Crystal record: Na3Cl2Br (P-6m2)

The formula and the starting structure were drawn at random, so another structure may well be more stable.

Method
The geometry is from PBEsol (our DFT code, 420 eV cutoff) under symmetry constraints. Single-point runs followed with G0W0@PBE (ABINIT). Values from the machine-learned potential SevenNet-0 follow a separate relaxation.

Computing times, on virtual CPUs of a shared Intel Xeon (Granite Rapids) server
Method | k-points | One run
PBEsol (our DFT code) | 8×8×3 | 21 s on 1 CPU
r2SCAN (VASP) | 8×8×3 | not given
HSE06+D3(BJ) (VASP) | 4×4×2 | not given
G0W0@PBE (ABINIT) | 4×4×1 | not given
SevenNet-0 | n/a | under 1 s on 1 CPU
One run is the wall time to compute the 6-atom cell from scratch, at fixed geometry with those k-points, plus any analysis of its bands, orbitals and charges, which differs between methods.

The G0W0@PBE gap is rough, as its k-mesh is coarse. The formation energy's elemental references include the Br2 molecule.

Structure
data_Na3Cl2Br
_symmetry_space_group_name_H-M 'P-6m2'
_symmetry_Int_Tables_number 187
_cell_length_a 3.944
_cell_length_b 3.944
_cell_length_c 10.508
_cell_angle_alpha 90
_cell_angle_beta 90
_cell_angle_gamma 120
loop_
_atom_site_label
_atom_site_fract_x
_atom_site_fract_y
_atom_site_fract_z
Na1 0.6667 0.3333 0.1735
Na2 0.6667 0.3333 0.5
Cl1 0.3333 0.6667 0.3324
Br1 0 0 0

Properties
Property | Method and value
Band gap (eV) | PBEsol gives 3.85, G0W0@PBE gives 6.49
Formation energy (eV/atom) | PBEsol gives −1.748, SevenNet-0 gives −1.766
Volume per atom (Å³) | PBEsol gives 23.59, SevenNet-0 gives 24.76
Mean static permittivity | PBEsol gives 6.6
Bulk modulus (GPa) | PBEsol gives 24, SevenNet-0 gives 21
Harmonic-mean electron mass (m_e) | PBEsol gives 0.372

In PBEsol the gap is direct; the valence edge is mainly Br p. Local-orbital PBE in the program CP2K has no result, as its relaxation didn't settle in 14 steps.

Stability
At 0 K, PBEsol finds no imaginary vibration at the zone centre.